Relaxed structures: Pnnm Pd2B(010) on Pbcm PbO(100)

7 cells of Pd2B(010) on 4 of PbO(100), with [100] along [001]; the film is strained by +0.5% and +0.2% in the plane and −0.4% along its normal. The learned potential PET-MAD placed the film on the substrate, for up to three pairs of terminations. DFT then relaxed up to 6 Å on each side of the interface, with the rest of the substrate held and the rest of the film rigid, and the same atoms of each slab alone.

The interface (35 B, 64 O, 64 Pb and 70 Pd atoms), relaxed in r2SCAN+rVV10:
233
Lattice="4.724 0 0 0 22.0089 0 0 0 48" pbc="T T F"
Pb 3.555 2.788 6.791
Pb 1.193 5.42 6.789
Pb 3.555 8.29 6.791
Pb 1.193 10.922 6.789
Pb 3.555 13.792 6.791
Pb 1.193 16.424 6.789
Pb 3.555 19.295 6.791
Pb 1.193 21.926 6.789
O 1.194 3.232 7.354
O 3.555 4.978 7.353
O 1.194 8.734 7.354
O 3.555 10.48 7.353
O 1.194 14.236 7.354
O 3.555 15.983 7.353
O 1.194 19.739 7.354
O 3.555 21.485 7.353
O 1.192 0.485 8.944
O 3.557 2.225 8.946
O 1.192 5.987 8.944
O 3.557 7.727 8.946
O 1.192 11.49 8.944
O 3.557 13.229 8.946
O 1.192 16.992 8.944
O 3.557 18.731 8.946
Pb 3.558 0.038 9.508
Pb 1.196 2.67 9.512
Pb 3.558 5.541 9.508
Pb 1.196 8.172 9.512
Pb 3.558 11.043 9.508
Pb 1.196 13.675 9.512
Pb 3.558 16.545 9.508
Pb 1.196 19.177 9.512
Pb 3.543 2.809 12.72
Pb 1.181 5.444 12.72
Pb 3.543 8.311 12.72
Pb 1.181 10.947 12.72
Pb 3.543 13.814 12.72
Pb 1.181 16.449 12.72
Pb 3.543 19.316 12.72
Pb 1.181 21.951 12.72
O 1.181 3.254 13.29
O 3.543 4.999 13.29
O 1.181 8.756 13.29
O 3.543 10.502 13.29
O 1.181 14.258 13.29
O 3.543 16.004 13.29
O 1.181 19.761 13.29
O 3.543 21.506 13.29
O 1.181 0.503 14.881
O 3.543 2.248 14.881
O 1.181 6.005 14.881
O 3.543 7.751 14.881
O 1.181 11.507 14.881
O 3.543 13.253 14.881
O 1.181 17.009 14.881
O 3.543 18.755 14.881
Pb 3.543 0.058 15.451
Pb 1.181 2.693 15.451
Pb 3.543 5.56 15.451
Pb 1.181 8.195 15.451
Pb 3.543 11.062 15.451
Pb 1.181 13.698 15.451
Pb 3.543 16.565 15.451
Pb 1.181 19.2 15.451
Pb 3.543 2.809 18.635
Pb 1.181 5.444 18.635
Pb 3.543 8.311 18.635
Pb 1.181 10.947 18.635
Pb 3.543 13.814 18.635
Pb 1.181 16.449 18.635
Pb 3.543 19.316 18.635
Pb 1.181 21.951 18.635
O 1.181 3.254 19.205
O 3.543 4.999 19.205
O 1.181 8.756 19.205
O 3.543 10.502 19.205
O 1.181 14.258 19.205
O 3.543 16.004 19.205
O 1.181 19.761 19.205
O 3.543 21.506 19.205
O 1.181 0.503 20.797
O 3.543 2.248 20.797
O 1.181 6.005 20.797
O 3.543 7.751 20.797
O 1.181 11.507 20.797
O 3.543 13.253 20.797
O 1.181 17.009 20.797
O 3.543 18.755 20.797
Pb 3.543 0.058 21.367
Pb 1.181 2.693 21.367
Pb 3.543 5.56 21.367
Pb 1.181 8.195 21.367
Pb 3.543 11.062 21.367
Pb 1.181 13.698 21.367
Pb 3.543 16.565 21.367
Pb 1.181 19.2 21.367
Pb 1.161 5.39 24.528
Pb 3.507 8.294 24.541
Pb 1.138 10.929 24.535
Pb 3.495 13.792 24.546
Pb 1.143 16.412 24.533
Pb 1.164 21.875 24.524
Pb 3.526 2.753 24.56
Pb 3.513 19.249 24.575
O 3.516 4.947 25.072
O 1.121 8.746 25.147
O 3.483 10.476 25.064
O 3.477 15.976 25.056
O 3.513 21.451 25.061
O 1.151 3.219 25.163
O 1.104 14.238 25.155
O 1.131 19.716 25.18
O 1.175 0.449 26.672
O 3.489 2.189 26.708
O 1.165 5.986 26.678
O 3.468 7.725 26.687
O 1.116 11.505 26.694
O 3.443 13.25 26.693
O 1.112 16.969 26.688
O 3.456 18.724 26.725
Pb 3.497 5.531 27.227
Pb 3.47 11.044 27.246
Pb 3.519 21.991 27.226
Pb 1.199 2.604 27.303
Pb 1.174 8.15 27.285
Pb 1.143 13.663 27.305
Pb 3.5 16.498 27.259
Pb 1.166 19.118 27.333
Pd 4.671 14.865 29.726
Pd 4.629 21.151 29.737
Pd 4.697 2.296 29.839
Pd 4.655 5.417 29.803
Pd 4.713 8.568 29.82
Pd 4.676 11.712 29.804
Pd 4.684 18.028 29.801
B 3.49 13.296 30.42
B 3.512 16.436 30.45
B 3.466 19.578 30.441
B 3.499 0.715 30.459
B 3.481 3.854 30.473
B 3.501 7.007 30.451
B 3.509 10.142 30.47
Pd 2.357 2.281 31.224
Pd 2.329 5.437 31.228
Pd 2.376 8.574 31.226
Pd 2.353 11.723 31.222
Pd 2.372 14.862 31.216
Pd 2.355 18 31.211
Pd 2.331 21.152 31.221
Pd 0.013 0.695 32.196
Pd 4.718 3.87 32.223
Pd 0.011 6.995 32.204
Pd 0.012 10.151 32.215
Pd 0.014 13.3 32.178
Pd 0.026 16.423 32.182
Pd 4.722 19.596 32.191
B 1.146 2.282 32.998
B 1.159 5.432 33.017
B 1.16 8.574 33.003
B 1.155 11.73 33
B 1.166 14.86 33
B 1.146 18.01 32.987
B 1.16 21.145 33.014
Pd 2.314 0.717 33.786
Pd 2.313 3.852 33.784
Pd 2.32 7.006 33.785
Pd 2.316 10.15 33.785
Pd 2.323 13.292 33.776
Pd 2.314 16.441 33.785
Pd 2.315 19.57 33.778
Pd 4.67 2.284 34.737
Pd 4.671 8.575 34.738
Pd 4.676 11.72 34.744
Pd 4.673 14.866 34.736
Pd 4.669 18.005 34.731
Pd 4.676 21.153 34.75
Pd 4.678 5.431 34.754
B 3.527 0.715 35.533
B 3.527 3.859 35.533
B 3.527 7.004 35.533
B 3.527 10.148 35.533
B 3.527 13.292 35.533
B 3.527 16.436 35.533
B 3.527 19.58 35.533
Pd 2.361 2.286 36.326
Pd 2.361 5.431 36.326
Pd 2.361 8.575 36.326
Pd 2.361 11.719 36.326
Pd 2.361 14.863 36.326
Pd 2.361 18.007 36.326
Pd 2.361 21.151 36.326
Pd 0.005 0.715 37.289
Pd 0.005 3.859 37.289
Pd 0.005 7.003 37.289
Pd 0.005 10.147 37.289
Pd 0.005 13.292 37.289
Pd 0.005 16.436 37.289
Pd 0.005 19.58 37.289
B 1.157 2.287 38.091
B 1.157 5.432 38.091
B 1.157 8.576 38.091
B 1.157 11.72 38.091
B 1.157 14.864 38.091
B 1.157 18.008 38.091
B 1.157 21.152 38.091
Pd 2.348 0.716 38.825
Pd 2.348 3.86 38.825
Pd 2.348 7.004 38.825
Pd 2.348 10.148 38.825
Pd 2.348 13.292 38.825
Pd 2.348 16.436 38.825
Pd 2.348 19.58 38.825
Pd 0.001 2.288 39.885
Pd 0.001 5.432 39.885
Pd 0.001 8.576 39.885
Pd 0.001 11.72 39.885
Pd 0.001 14.864 39.885
Pd 0.001 18.009 39.885
Pd 0.001 21.153 39.885
B 3.545 0.715 40.636
B 3.545 3.859 40.636
B 3.545 7.003 40.636
B 3.545 10.148 40.636
B 3.545 13.292 40.636
B 3.545 16.436 40.636
B 3.545 19.58 40.636
Pd 2.382 2.287 41.253
Pd 2.382 5.431 41.253
Pd 2.382 8.575 41.253
Pd 2.382 11.719 41.253
Pd 2.382 14.863 41.253
Pd 2.382 18.007 41.253
Pd 2.382 21.151 41.253

The strained slab of Pnnm Pd2B(010) alone (35 B and 70 Pd atoms), relaxed in r2SCAN+rVV10:
105
Lattice="4.724 0 0 0 22.0089 0 0 0 25.6" pbc="T T F"
Pd 4.68 2.285 7.123
Pd 4.679 5.43 7.123
Pd 4.679 8.574 7.123
Pd 4.68 11.718 7.123
Pd 4.679 14.862 7.123
Pd 4.679 18.006 7.123
Pd 4.68 21.15 7.123
B 3.488 0.713 7.693
B 3.488 3.857 7.693
B 3.488 7.002 7.693
B 3.488 10.146 7.693
B 3.488 13.29 7.693
B 3.488 16.434 7.693
B 3.488 19.578 7.693
Pd 2.336 2.286 8.474
Pd 2.335 5.43 8.474
Pd 2.335 8.574 8.474
Pd 2.336 11.718 8.474
Pd 2.335 14.862 8.474
Pd 2.336 18.006 8.474
Pd 2.336 21.15 8.474
Pd 4.708 0.714 9.489
Pd 4.708 3.858 9.489
Pd 4.708 7.002 9.489
Pd 4.707 10.146 9.489
Pd 4.708 13.29 9.489
Pd 4.708 16.434 9.489
Pd 4.708 19.578 9.489
B 1.149 2.286 10.259
B 1.149 5.43 10.259
B 1.149 8.574 10.259
B 1.149 11.718 10.259
B 1.149 14.862 10.259
B 1.149 18.006 10.259
B 1.149 21.15 10.259
Pd 2.309 0.714 11.038
Pd 2.309 3.858 11.038
Pd 2.309 7.002 11.038
Pd 2.309 10.146 11.038
Pd 2.309 13.29 11.038
Pd 2.309 16.434 11.038
Pd 2.309 19.578 11.038
Pd 4.665 2.286 12.004
Pd 4.665 5.43 12.004
Pd 4.665 8.574 12.004
Pd 4.664 11.718 12.004
Pd 4.665 14.863 12.004
Pd 4.665 18.007 12.004
Pd 4.664 21.151 12.004
B 3.516 0.714 12.79
B 3.516 3.858 12.79
B 3.516 7.002 12.79
B 3.516 10.146 12.79
B 3.516 13.291 12.79
B 3.516 16.435 12.79
B 3.516 19.579 12.79
Pd 2.35 2.285 13.583
Pd 2.35 5.429 13.583
Pd 2.35 8.574 13.583
Pd 2.35 11.718 13.583
Pd 2.35 14.862 13.583
Pd 2.35 18.006 13.583
Pd 2.35 21.15 13.583
Pd 4.718 0.714 14.546
Pd 4.718 3.858 14.546
Pd 4.718 7.002 14.546
Pd 4.718 10.146 14.546
Pd 4.718 13.29 14.546
Pd 4.718 16.434 14.546
Pd 4.718 19.579 14.546
B 1.146 2.286 15.348
B 1.146 5.431 15.348
B 1.146 8.575 15.348
B 1.146 11.719 15.348
B 1.146 14.863 15.348
B 1.146 18.007 15.348
B 1.146 21.151 15.348
Pd 2.337 0.715 16.082
Pd 2.337 3.859 16.082
Pd 2.337 7.003 16.082
Pd 2.337 10.147 16.082
Pd 2.337 13.291 16.082
Pd 2.337 16.435 16.082
Pd 2.337 19.579 16.082
Pd 4.714 2.287 17.142
Pd 4.714 5.431 17.142
Pd 4.714 8.575 17.142
Pd 4.714 11.719 17.142
Pd 4.714 14.863 17.142
Pd 4.714 18.007 17.142
Pd 4.714 21.151 17.142
B 3.534 0.714 17.893
B 3.534 3.858 17.893
B 3.534 7.002 17.893
B 3.534 10.146 17.893
B 3.534 13.291 17.893
B 3.534 16.435 17.893
B 3.534 19.579 17.893
Pd 2.371 2.285 18.51
Pd 2.371 5.43 18.51
Pd 2.371 8.574 18.51
Pd 2.371 11.718 18.51
Pd 2.371 14.862 18.51
Pd 2.371 18.006 18.51
Pd 2.371 21.15 18.51
